Relaxed structures: TlAlPo2

In TlAlPo2, a fraction x of the Tl atoms was replaced by In. Every composition used one cell of 8 atoms with 2 of these sites, and the atoms and the lattice relaxed.

TlAlPo2 (I4/mcm), relaxed in PBEsol (VASP):
{"group": "I4/mcm", "cell": {"a": 8.558, "c": 6.9}, "sites": [["Al", "4b", 0, 0.5, 0.25], ["Po", "8h", 0.1772, 0.3228, 0.5], ["Tl", "4a", 0, 0, 0.25]]}

TlAlPo2 (I4/mcm), relaxed in rMS-RPBEl (VASP):
{"group": "I4/mcm", "cell": {"a": 8.777, "c": 7.001}, "sites": [["Al", "4b", 0, 0.5, 0.25], ["Po", "8h", 0.1725, 0.3275, 0.5], ["Tl", "4a", 0, 0, 0.25]]}

TlAlPo2 (I4/mcm), relaxed in vdW-DF-cx (SIESTA):
{"group": "I4/mcm", "cell": {"a": 8.623, "c": 7.026}, "sites": [["Al", "4b", 0, 0.5, 0.25], ["Po", "8h", 0.1771, 0.3229, 0.5], ["Tl", "4a", 0, 0, 0.25]]}

TlInAl2Po4 (I422), relaxed in r2SCAN (VASP):
{"group": "I422", "cell": {"a": 8.795, "c": 6.955}, "sites": [["Al", "4c", 0, 0.5, 0], ["In", "2a", 0, 0, 0], ["Po", "8j", 0.1708, 0.3292, 0.25], ["Tl", "2b", 0, 0, 0.5]]}

TlInAl2Po4 (I422), relaxed in rMS-RPBEl (VASP):
{"group": "I422", "cell": {"a": 8.725, "c": 6.946}, "sites": [["Al", "4c", 0, 0.5, 0], ["In", "2a", 0, 0, 0], ["Po", "8j", 0.1743, 0.3257, 0.25], ["Tl", "2b", 0, 0, 0.5]]}

TlInAl2Po4 (I422), relaxed in vdW-DF-cx (SIESTA):
{"group": "I422", "cell": {"a": 8.608, "c": 6.992}, "sites": [["Al", "4c", 0, 0.5, 0], ["In", "2a", 0, 0, 0], ["Po", "8j", 0.1779, 0.3221, 0.25], ["Tl", "2b", 0, 0, 0.5]]}

InAlPo2 (I4/mcm), relaxed in r2SCAN (VASP):
{"group": "I4/mcm", "cell": {"a": 8.786, "c": 6.898}, "sites": [["Al", "4b", 0, 0.5, 0.25], ["In", "4a", 0, 0, 0.25], ["Po", "8h", 0.1717, 0.3283, 0.5]]}

InAlPo2 (I4/mcm), relaxed in HSE06 (VASP):
{"group": "I4/mcm", "cell": {"a": 8.715, "c": 6.892}, "sites": [["Al", "4b", 0, 0.5, 0.25], ["In", "4a", 0, 0, 0.25], ["Po", "8h", 0.1729, 0.3271, 0.5]]}
